Trigonal MgAgBr3 from first principles

MgAgBr3 was modelled from MgAgCl3 (R-3; itself a constructed crystal) by replacing Cl by Br.

Structure relaxed by r2SCAN in our DFT code. Also run on that structure: the hybrid HSE06 (Quantum ESPRESSO). Relaxed separately: PBEsol (our DFT code) and the machine-learned potential PET-MAD-S 1.6.

Computing times, on virtual CPUs of a shared AMD EPYC server
Method | k-points | One run
r2SCAN (our DFT code) | 5×5×5 | 48 s on 1 CPU
PBEsol (our DFT code) | 5×5×5 | 30 s on 1 CPU
mTASK (VASP) | 5×5×5 | not given
HSE06 (Quantum ESPRESSO) | 3×3×3 | not given
DD-RSH-CAM (VASP) | 3×3×3 | not given
PET-MAD-S 1.6 | n/a | under 1 s on 1 CPU
One run is the wall time to compute the 10-atom cell from scratch, at fixed geometry with those k-points, plus any analysis of its bands, orbitals and charges, which differs between methods. One run of DD-RSH-CAM (VASP) leaves out the run for its permittivity.

An atom moved by 1.1 Å as the cell relaxed, so its bonds may not be those that it was built with. The formation energy's elemental references include the Br2 molecule.

Property | r2SCAN | HSE06 | PBEsol | PET-MAD-S 1.6
Band gap (eV) | 3.35 | 3.93 | 2.70 | n/a
Formation energy (eV/atom) | −1.295 | n/a | −1.128 | −1.297
Volume per atom (Å³) | 27.14 | n/a | 26.48 | 27.51
Bulk modulus (GPa) | n/a | n/a | 16 | 16
Harmonic-mean electron mass (m_e) | 0.334 | n/a | 0.288 | n/a
Harmonic-mean hole mass (m_e) | 1.30 | n/a | 1.11 | n/a
Mean electronic permittivity | 3.61 | n/a | 4.02 | n/a

In r2SCAN the gap is nearly direct; the valence edge is mainly Br p and Ag d. mTASK in the program VASP disagrees on the harmonic-mean electron mass, giving 0.642 m_e. The hybrid DD-RSH-CAM in the program VASP disagrees on the band gap, giving 5.40 eV.

At 0 K, r2SCAN finds a vibration that is very soft or unstable.

{"space_group": "R-3 (No. 148, hexagonal axes)", "abc_angstrom": [6.99, 6.99, 19.246], "angles": [90, 90, 120], "sites": [["Mg", "6c", 0, 0, 0.3346], ["Br", "18f", 0.0398, 0.3303, 0.2526], ["Ag", "6c", 0, 0, 0.0771]]}

Mg has 6 Br at 2.69 Å.